Relaxed structures from a DFT study of InMe3 adsorbed on bare Si(100), with buckled dimers (p(2×2))

They can include metastable forms and reference structures, such as a clean host or a free molecule. Learned potentials proposed many of the starting structures, and made any amorphous part.

A slab (C3H25InSi56), relaxed in r2SCAN+rVV10 with the first 32 atoms held:
85
Lattice="10.8715 0 0 0 10.8715 0 0 0 30" pbc="T T F"
H 0.814 0.797 5.007
H 6.227 0.815 5
H 1.92 1.904 5.007
H 7.338 1.927 5
H 3.515 3.532 5.007
H 8.969 3.509 5
H 4.622 4.638 5.007
H 10.08 4.62 5
H 6.25 6.233 5.007
H 0.791 6.251 5
H 7.356 7.339 5.007
H 1.903 7.362 5
H 3.533 8.945 5
H 8.951 8.968 5.007
H 4.644 10.056 5
H 10.057 10.074 5.007
Si 0 0 5.929
Si 5.436 0 5.929
Si 2.718 2.718 5.929
Si 8.154 2.718 5.929
Si 0 5.436 5.929
Si 5.436 5.436 5.929
Si 2.718 8.154 5.929
Si 8.154 8.154 5.929
Si 4.077 1.359 7.287
Si 9.513 1.359 7.287
Si 1.359 4.077 7.287
Si 6.795 4.077 7.287
Si 4.077 6.795 7.287
Si 9.513 6.795 7.287
Si 1.359 9.513 7.287
Si 6.795 9.513 7.287
Si 8.151 0.003 8.649
Si 5.484 2.67 8.637
Si 10.833 2.761 8.644
Si 8.159 5.424 8.648
Si 2.698 5.456 8.636
Si 0.044 8.11 8.638
Si 5.393 8.191 8.645
Si 2.73 10.866 8.647
Si 1.331 1.371 9.917
Si 4.092 4.062 9.875
Si 6.781 6.822 9.922
Si 9.543 9.481 9.913
Si 6.818 1.338 10.094
Si 9.496 4.099 10.092
Si 1.375 6.78 10.097
Si 4.056 9.529 10.091
Si 10.87 0 11.246
Si 2.728 2.736 11.209
Si 5.418 5.421 11.217
Si 8.152 8.157 11.248
Si 8.19 2.692 11.494
Si 10.851 5.46 11.502
Si 2.695 8.175 11.502
Si 5.463 10.837 11.49
Si 4.047 1.443 12.692
Si 1.327 3.934 12.739
Si 6.718 4.109 12.704
Si 4.221 6.83 12.743
Si 9.629 1.274 12.752
Si 9.536 6.978 12.8
Si 6.881 9.403 12.753
Si 1.18 9.493 12.799
Si 1.984 0.681 13.477
Si 3.312 4.844 13.506
Si 7.477 6.177 13.481
Si 4.96 3.194 13.992
Si 8.665 10.365 13.969
Si 0.42 2.263 14.162
Si 5.894 7.739 14.161
Si 10.389 8.64 14.279
H 7.268 0.992 15.268
C 7.965 0.203 15.59
H 8.735 0.66 16.214
H 7.416 10.329 16.168
H 4.458 10.79 16.292
In 5.523 2.407 16.436
H 7.918 3.618 16.809
C 4.321 0.716 17.025
H 3.268 1.001 17.028
C 7.036 3.561 17.448
H 6.67 4.574 17.617
H 4.598 0.347 18.011
H 7.309 3.11 18.401

A slab (C3H25InSi56), relaxed in r2SCAN+rVV10 with the first 32 atoms held:
85
Lattice="10.8715 0 0 0 10.8715 0 0 0 30" pbc="T T F"
H 0.814 0.797 5.007
H 6.227 0.815 5
H 1.92 1.904 5.007
H 7.338 1.927 5
H 3.515 3.532 5.007
H 8.969 3.509 5
H 4.622 4.638 5.007
H 10.08 4.62 5
H 6.25 6.233 5.007
H 0.791 6.251 5
H 7.356 7.339 5.007
H 1.903 7.362 5
H 3.533 8.945 5
H 8.951 8.968 5.007
H 4.644 10.056 5
H 10.057 10.074 5.007
Si 0 0 5.929
Si 5.436 0 5.929
Si 2.718 2.718 5.929
Si 8.154 2.718 5.929
Si 0 5.436 5.929
Si 5.436 5.436 5.929
Si 2.718 8.154 5.929
Si 8.154 8.154 5.929
Si 4.077 1.359 7.287
Si 9.513 1.359 7.287
Si 1.359 4.077 7.287
Si 6.795 4.077 7.287
Si 4.077 6.795 7.287
Si 9.513 6.795 7.287
Si 1.359 9.513 7.287
Si 6.795 9.513 7.287
Si 8.137 0.004 8.645
Si 5.484 2.653 8.643
Si 2.709 5.44 8.634
Si 8.162 5.432 8.634
Si 5.388 8.219 8.643
Si 2.735 10.868 8.645
Si 10.847 2.756 8.653
Si 0.025 8.116 8.653
Si 1.371 1.377 9.934
Si 4.094 4.036 9.882
Si 6.778 6.836 9.882
Si 9.501 9.495 9.934
Si 6.802 1.299 10.114
Si 9.483 4.089 10.074
Si 1.389 6.783 10.074
Si 4.07 9.573 10.114
Si 5.436 5.436 11.136
Si 0 0 11.227
Si 2.755 2.719 11.274
Si 8.117 8.153 11.274
Si 0 5.436 11.449
Si 8.144 2.687 11.466
Si 2.729 8.185 11.467
Si 5.436 0 11.62
Si 6.71 4.169 12.615
Si 4.162 6.703 12.616
Si 9.631 1.329 12.746
Si 1.345 3.93 12.684
Si 9.527 6.942 12.684
Si 1.241 9.543 12.746
Si 4.094 1.555 12.919
Si 6.779 9.317 12.919
Si 1.996 0.746 13.524
Si 8.877 10.126 13.524
Si 3.062 5.028 13.804
Si 7.811 5.843 13.804
Si 4.931 3.535 14.05
Si 5.942 7.336 14.051
Si 0.403 2.303 14.154
Si 10.469 8.569 14.154
H 9.434 4.785 15.325
H 1.447 6.1 15.324
C 8.448 5.229 15.498
C 2.424 5.637 15.5
H 7.856 4.435 15.97
In 5.435 5.436 15.974
H 3.023 6.416 15.988
H 2.275 4.809 16.197
H 8.577 6.051 16.206
C 5.441 5.431 18.144
H 4.712 4.709 18.506
H 6.436 5.144 18.485
H 5.202 6.426 18.515

A slab (C3H25InSi56), relaxed in r2SCAN+rVV10 with the first 32 atoms held:
85
Lattice="10.8715 0 0 0 10.8715 0 0 0 30" pbc="T T F"
H 0.814 0.797 5.007
H 6.227 0.815 5
H 1.92 1.904 5.007
H 7.338 1.927 5
H 3.515 3.532 5.007
H 8.969 3.509 5
H 4.622 4.638 5.007
H 10.08 4.62 5
H 6.25 6.233 5.007
H 0.791 6.251 5
H 7.356 7.339 5.007
H 1.903 7.362 5
H 3.533 8.945 5
H 8.951 8.968 5.007
H 4.644 10.056 5
H 10.057 10.074 5.007
Si 0 0 5.929
Si 5.436 0 5.929
Si 2.718 2.718 5.929
Si 8.154 2.718 5.929
Si 0 5.436 5.929
Si 5.436 5.436 5.929
Si 2.718 8.154 5.929
Si 8.154 8.154 5.929
Si 4.077 1.359 7.287
Si 9.513 1.359 7.287
Si 1.359 4.077 7.287
Si 6.795 4.077 7.287
Si 4.077 6.795 7.287
Si 9.513 6.795 7.287
Si 1.359 9.513 7.287
Si 6.795 9.513 7.287
Si 8.148 0.005 8.646
Si 5.478 2.673 8.642
Si 10.833 2.762 8.639
Si 8.164 5.422 8.64
Si 2.702 5.453 8.643
Si 0.043 8.111 8.643
Si 5.391 8.195 8.64
Si 2.726 0 8.653
Si 1.333 1.393 9.925
Si 4.081 4.051 9.895
Si 6.778 6.813 9.901
Si 9.546 9.499 9.913
Si 6.813 1.333 10.091
Si 9.498 4.097 10.084
Si 1.379 6.782 10.102
Si 4.056 9.527 10.091
Si 5.425 5.427 11.208
Si 8.157 8.147 11.228
Si 0.021 10.857 11.245
Si 2.728 2.733 11.251
Si 8.187 2.691 11.479
Si 10.863 5.438 11.498
Si 2.697 8.182 11.509
Si 5.438 10.86 11.495
Si 3.98 1.41 12.714
Si 6.72 4.1 12.697
Si 4.213 6.804 12.723
Si 6.804 9.36 12.747
Si 9.677 1.348 12.764
Si 1.293 3.913 12.787
Si 9.538 6.958 12.769
Si 1.254 9.595 12.777
Si 3.286 4.817 13.489
Si 7.479 6.16 13.486
Si 8.866 10.17 13.492
Si 2.2 0.525 13.989
Si 4.941 3.189 13.95
Si 0.454 2.228 14.232
Si 5.874 7.699 14.189
Si 10.462 8.618 14.191
H 3.726 10.253 15.618
C 2.831 0.005 15.7
H 7.922 1.219 15.688
H 6.704 10.795 15.679
C 7.074 0.792 16.228
H 2.07 10.307 16.238
H 3.052 0.888 16.312
In 5.486 2.268 16.316
H 7.395 0.477 17.22
H 3.401 3.176 17.836
C 4.433 2.928 18.08
H 4.921 3.825 18.465
H 4.454 2.159 18.851

A slab (C3H25InSi56), relaxed in r2SCAN+rVV10 with the first 32 atoms held:
85
Lattice="10.8715 0 0 0 10.8715 0 0 0 30" pbc="T T F"
H 0.814 0.797 5.007
H 6.227 0.815 5
H 1.92 1.904 5.007
H 7.338 1.927 5
H 3.515 3.532 5.007
H 8.969 3.509 5
H 4.622 4.638 5.007
H 10.08 4.62 5
H 6.25 6.233 5.007
H 0.791 6.251 5
H 7.356 7.339 5.007
H 1.903 7.362 5
H 3.533 8.945 5
H 8.951 8.968 5.007
H 4.644 10.056 5
H 10.057 10.074 5.007
Si 0 0 5.929
Si 5.436 0 5.929
Si 2.718 2.718 5.929
Si 8.154 2.718 5.929
Si 0 5.436 5.929
Si 5.436 5.436 5.929
Si 2.718 8.154 5.929
Si 8.154 8.154 5.929
Si 4.077 1.359 7.287
Si 9.513 1.359 7.287
Si 1.359 4.077 7.287
Si 6.795 4.077 7.287
Si 4.077 6.795 7.287
Si 9.513 6.795 7.287
Si 1.359 9.513 7.287
Si 6.795 9.513 7.287
Si 8.144 0.015 8.64
Si 5.474 2.674 8.639
Si 10.83 2.763 8.642
Si 8.16 5.432 8.646
Si 0.045 8.113 8.64
Si 5.393 8.197 8.643
Si 2.734 10.854 8.643
Si 2.71 5.436 8.653
Si 1.355 1.385 9.895
Si 4.103 4.043 9.925
Si 6.761 6.809 9.913
Si 9.53 9.495 9.901
Si 6.809 1.339 10.084
Si 9.494 4.103 10.091
Si 1.38 6.781 10.091
Si 4.058 9.526 10.102
Si 0.011 0.009 11.207
Si 5.415 5.45 11.245
Si 8.15 8.16 11.228
Si 2.708 2.703 11.251
Si 8.12 2.746 11.479
Si 10.87 5.448 11.495
Si 2.739 8.126 11.509
Si 5.444 10.87 11.498
Si 9.588 1.336 12.696
Si 1.456 4.026 12.713
Si 9.503 6.948 12.747
Si 1.224 9.504 12.723
Si 4.143 1.523 12.787
Si 6.631 4.088 12.764
Si 4.182 6.713 12.777
Si 6.769 9.35 12.769
Si 2.15 0.619 13.488
Si 7.442 6.138 13.492
Si 8.828 10.147 13.486
Si 0.494 2.248 13.95
Si 3.236 4.911 13.989
Si 4.982 3.208 14.232
Si 5.846 7.69 14.191
Si 10.434 8.609 14.189
H 1.711 6.054 15.619
H 8.389 4.223 15.698
C 2.605 5.43 15.7
H 9.612 5.513 15.675
C 9.242 4.649 16.231
H 3.367 5.997 16.239
In 10.823 3.166 16.316
H 2.383 4.546 16.311
H 8.927 4.971 17.223
H 2.033 2.231 17.824
C 1.005 2.492 18.075
H 0.507 1.602 18.462
H 0.999 3.262 18.846

A slab (C3H25InSi56), relaxed in r2SCAN+rVV10 with the first 32 atoms held:
85
Lattice="10.8715 0 0 0 10.8715 0 0 0 30" pbc="T T F"
H 0.814 0.797 5.007
H 6.227 0.815 5
H 1.92 1.904 5.007
H 7.338 1.927 5
H 3.515 3.532 5.007
H 8.969 3.509 5
H 4.622 4.638 5.007
H 10.08 4.62 5
H 6.25 6.233 5.007
H 0.791 6.251 5
H 7.356 7.339 5.007
H 1.903 7.362 5
H 3.533 8.945 5
H 8.951 8.968 5.007
H 4.644 10.056 5
H 10.057 10.074 5.007
Si 0 0 5.929
Si 5.436 0 5.929
Si 2.718 2.718 5.929
Si 8.154 2.718 5.929
Si 0 5.436 5.929
Si 5.436 5.436 5.929
Si 2.718 8.154 5.929
Si 8.154 8.154 5.929
Si 4.077 1.359 7.287
Si 9.513 1.359 7.287
Si 1.359 4.077 7.287
Si 6.795 4.077 7.287
Si 4.077 6.795 7.287
Si 9.513 6.795 7.287
Si 1.359 9.513 7.287
Si 6.795 9.513 7.287
Si 8.134 0.016 8.636
Si 5.471 2.682 8.636
Si 10.85 2.749 8.643
Si 2.697 5.463 8.645
Si 0.04 8.119 8.641
Si 5.397 8.182 8.649
Si 2.736 10.848 8.648
Si 8.167 5.423 8.652
Si 1.341 1.353 9.917
Si 4.075 4.059 9.895
Si 6.777 6.805 9.934
Si 9.536 9.512 9.892
Si 6.798 1.344 10.081
Si 9.539 4.113 10.082
Si 1.381 6.803 10.109
Si 4.041 9.488 10.103
Si 2.75 2.682 11.214
Si 5.409 5.412 11.247
Si 8.166 8.172 11.211
Si 0.015 10.844 11.237
Si 8.209 2.713 11.432
Si 0.038 5.46 11.524
Si 5.41 10.849 11.461
Si 2.669 8.163 11.577
Si 3.926 1.335 12.707
Si 9.634 1.31 12.68
Si 6.742 4.074 12.681
Si 6.846 9.412 12.677
Si 1.452 3.942 12.752
Si 4.201 6.763 12.829
Si 9.5 6.968 12.771
Si 1.278 9.687 12.83
Si 7.444 6.155 13.481
Si 3.49 4.684 13.639
Si 8.479 10.566 13.926
Si 0.587 2.111 13.99
Si 5.164 2.925 13.98
Si 5.908 7.758 14.133
Si 10.272 8.826 14.072
Si 2.323 0.433 14.221
In 6.56 0.935 15.379
H 10.065 3.505 15.536
C 10.824 2.729 15.664
H 0.586 7.511 15.816
C 10.705 8.303 15.83
H 10.382 1.9 16.222
H 0.771 3.137 16.262
H 9.823 7.939 16.359
H 0.246 9.152 16.379
H 4.581 0.057 16.98
C 5.608 0.327 17.228
H 6.128 10.346 17.662
H 5.602 1.164 17.927

A slab (C3H25InSi56), relaxed in r2SCAN+rVV10 with the first 32 atoms held:
85
Lattice="10.8715 0 0 0 10.8715 0 0 0 30" pbc="T T F"
H 0.814 0.797 5.007
H 6.227 0.815 5
H 1.92 1.904 5.007
H 7.338 1.927 5
H 3.515 3.532 5.007
H 8.969 3.509 5
H 4.622 4.638 5.007
H 10.08 4.62 5
H 6.25 6.233 5.007
H 0.791 6.251 5
H 7.356 7.339 5.007
H 1.903 7.362 5
H 3.533 8.945 5
H 8.951 8.968 5.007
H 4.644 10.056 5
H 10.057 10.074 5.007
Si 0 0 5.929
Si 5.436 0 5.929
Si 2.718 2.718 5.929
Si 8.154 2.718 5.929
Si 0 5.436 5.929
Si 5.436 5.436 5.929
Si 2.718 8.154 5.929
Si 8.154 8.154 5.929
Si 4.077 1.359 7.287
Si 9.513 1.359 7.287
Si 1.359 4.077 7.287
Si 6.795 4.077 7.287
Si 4.077 6.795 7.287
Si 9.513 6.795 7.287
Si 1.359 9.513 7.287
Si 6.795 9.513 7.287
Si 8.146 0.009 8.647
Si 5.472 2.682 8.642
Si 10.839 2.757 8.644
Si 8.172 5.422 8.642
Si 2.697 5.457 8.644
Si 0.043 8.111 8.645
Si 5.397 8.187 8.644
Si 2.732 10.854 8.642
Si 1.347 1.367 9.907
Si 4.087 4.067 9.9
Si 6.787 6.806 9.907
Si 9.535 9.491 9.91
Si 6.809 1.345 10.09
Si 9.51 4.104 10.094
Si 1.371 6.783 10.111
Si 4.05 9.515 10.094
Si 10.867 0.005 11.238
Si 2.677 2.764 11.225
Si 5.391 5.477 11.225
Si 8.15 8.159 11.238
Si 8.173 2.711 11.48
Si 0.004 5.433 11.526
Si 2.721 8.15 11.526
Si 5.443 10.853 11.48
Si 4.003 1.41 12.722
Si 6.744 4.151 12.722
Si 9.665 1.377 12.765
Si 1.419 3.981 12.781
Si 4.173 6.735 12.78
Si 9.518 6.953 12.77
Si 6.778 9.361 12.765
Si 1.201 9.508 12.771
Si 1.92 0.718 13.507
Si 4.652 3.502 13.5
Si 7.436 6.234 13.506
Si 8.83 10.196 13.473
Si 3.072 5.082 14.09
Si 0.423 2.339 14.205
Si 5.815 7.731 14.204
Si 10.393 8.633 14.189
H 10.587 5.429 15.074
H 2.726 8.439 15.073
C 10.793 5.561 16.14
C 2.592 8.234 16.139
In 2.022 6.132 16.501
H 10.133 6.346 16.519
H 1.806 8.894 16.516
H 10.57 4.623 16.649
H 3.529 8.458 16.65
H 2.939 3.966 17.942
H 4.189 5.227 17.947
C 3.119 5.038 18.034
H 2.792 5.358 19.025

A slab (C3H25InSi56), relaxed in r2SCAN+rVV10 with the first 32 atoms held:
85
Lattice="10.8715 0 0 0 10.8715 0 0 0 30" pbc="T T F"
H 0.814 0.797 5.007
H 6.227 0.815 5
H 1.92 1.904 5.007
H 7.338 1.927 5
H 3.515 3.532 5.007
H 8.969 3.509 5
H 4.622 4.638 5.007
H 10.08 4.62 5
H 6.25 6.233 5.007
H 0.791 6.251 5
H 7.356 7.339 5.007
H 1.903 7.362 5
H 3.533 8.945 5
H 8.951 8.968 5.007
H 4.644 10.056 5
H 10.057 10.074 5.007
Si 0 0 5.929
Si 5.436 0 5.929
Si 2.718 2.718 5.929
Si 8.154 2.718 5.929
Si 0 5.436 5.929
Si 5.436 5.436 5.929
Si 2.718 8.154 5.929
Si 8.154 8.154 5.929
Si 4.077 1.359 7.287
Si 9.513 1.359 7.287
Si 1.359 4.077 7.287
Si 6.795 4.077 7.287
Si 4.077 6.795 7.287
Si 9.513 6.795 7.287
Si 1.359 9.513 7.287
Si 6.795 9.513 7.287
Si 8.146 0.008 8.646
Si 5.472 2.681 8.642
Si 10.839 2.757 8.644
Si 8.172 5.422 8.641
Si 2.697 5.457 8.644
Si 0.043 8.111 8.645
Si 5.397 8.187 8.644
Si 2.732 10.854 8.642
Si 1.348 1.367 9.908
Si 4.087 4.067 9.9
Si 6.788 6.807 9.906
Si 9.534 9.491 9.91
Si 6.809 1.345 10.089
Si 9.511 4.104 10.094
Si 1.371 6.783 10.111
Si 4.05 9.516 10.093
Si 10.867 0.004 11.237
Si 2.678 2.764 11.227
Si 5.392 5.477 11.223
Si 8.15 8.159 11.238
Si 8.174 2.71 11.479
Si 0.005 5.433 11.526
Si 2.722 8.15 11.525
Si 5.444 10.853 11.48
Si 4.004 1.41 12.723
Si 6.745 4.151 12.72
Si 9.666 1.376 12.765
Si 1.42 3.982 12.783
Si 4.174 6.734 12.778
Si 9.519 6.953 12.771
Si 6.778 9.361 12.765
Si 1.201 9.509 12.769
Si 1.921 0.717 13.509
Si 4.654 3.502 13.499
Si 7.437 6.233 13.504
Si 8.83 10.196 13.473
Si 3.074 5.083 14.091
Si 0.422 2.339 14.205
Si 5.816 7.729 14.203
Si 10.394 8.633 14.187
H 2.754 8.466 15.028
H 10.613 5.452 15.099
C 2.613 8.279 16.096
C 10.833 5.584 16.162
In 2.06 6.178 16.496
H 1.819 8.938 16.456
H 10.169 6.359 16.553
H 3.545 8.52 16.61
H 10.629 4.642 16.673
H 4.251 5.326 17.936
H 3.005 4.062 17.995
C 3.183 5.137 18.046
H 2.87 5.492 19.03

A slab (C3H25InSi56), relaxed in r2SCAN+rVV10 with the first 32 atoms held:
85
Lattice="10.8715 0 0 0 10.8715 0 0 0 30" pbc="T T F"
H 0.814 0.797 5.007
H 6.227 0.815 5
H 1.92 1.904 5.007
H 7.338 1.927 5
H 3.515 3.532 5.007
H 8.969 3.509 5
H 4.622 4.638 5.007
H 10.08 4.62 5
H 6.25 6.233 5.007
H 0.791 6.251 5
H 7.356 7.339 5.007
H 1.903 7.362 5
H 3.533 8.945 5
H 8.951 8.968 5.007
H 4.644 10.056 5
H 10.057 10.074 5.007
Si 0 0 5.929
Si 5.436 0 5.929
Si 2.718 2.718 5.929
Si 8.154 2.718 5.929
Si 0 5.436 5.929
Si 5.436 5.436 5.929
Si 2.718 8.154 5.929
Si 8.154 8.154 5.929
Si 4.077 1.359 7.287
Si 9.513 1.359 7.287
Si 1.359 4.077 7.287
Si 6.795 4.077 7.287
Si 4.077 6.795 7.287
Si 9.513 6.795 7.287
Si 1.359 9.513 7.287
Si 6.795 9.513 7.287
Si 8.144 0.011 8.649
Si 5.487 2.677 8.637
Si 10.836 2.757 8.638
Si 8.151 5.429 8.648
Si 2.699 5.457 8.642
Si 0.037 8.133 8.649
Si 5.396 8.188 8.648
Si 2.738 10.837 8.639
Si 1.343 1.353 9.879
Si 4.103 4.066 9.881
Si 6.757 6.804 9.935
Si 9.533 9.515 9.935
Si 6.814 1.339 10.098
Si 9.49 4.095 10.078
Si 1.379 6.807 10.093
Si 4.061 9.51 10.109
Si 2.772 2.66 11.143
Si 8.154 8.149 11.244
Si 0.011 0.026 11.259
Si 5.367 5.46 11.258
Si 8.155 2.727 11.498
Si 10.867 5.447 11.456
Si 2.708 8.161 11.546
Si 5.444 10.861 11.5
Si 1.476 3.961 12.542
Si 4 1.427 12.719
Si 6.663 4.122 12.722
Si 9.636 1.378 12.802
Si 4.152 6.743 12.83
Si 9.525 6.935 12.771
Si 6.801 9.367 12.77
Si 1.241 9.601 12.763
Si 7.445 6.172 13.498
Si 8.864 10.163 13.515
Si 2.236 0.5 13.971
Si 0.612 2.286 13.994
Si 4.873 3.224 13.977
Si 3.14 4.895 13.953
Si 5.859 7.712 14.193
Si 10.457 8.615 14.168
In 1.123 4.359 15.585
H 6.203 1.985 15.68
C 5.448 2.773 15.718
H 3.544 10.121 15.676
C 2.716 10.834 15.716
H 9.738 5.781 16.072
H 5.885 3.648 16.204
H 1.867 10.343 16.197
H 3.018 0.81 16.333
H 4.616 2.423 16.33
C 10.569 5.521 16.731
H 0.154 6.434 17.108
H 10.196 4.913 17.556

The free adsorbate (C3H9In), relaxed in r2SCAN+rVV10:
13
C3H9In
In 0.015 -0.022 0.002
C -1.93 -0.713 -0.665
H -1.986 -0.678 -1.754
H -2.71 -0.054 -0.278
H -2.137 -1.73 -0.334
C 1.25 -1.248 1.295
H 0.965 -2.298 1.245
H 1.133 -0.914 2.328
H 2.304 -1.15 1.034
C 0.695 1.939 -0.629
H 0.7 2 -1.719
H 0.008 2.705 -0.263
H 1.695 2.163 -0.261
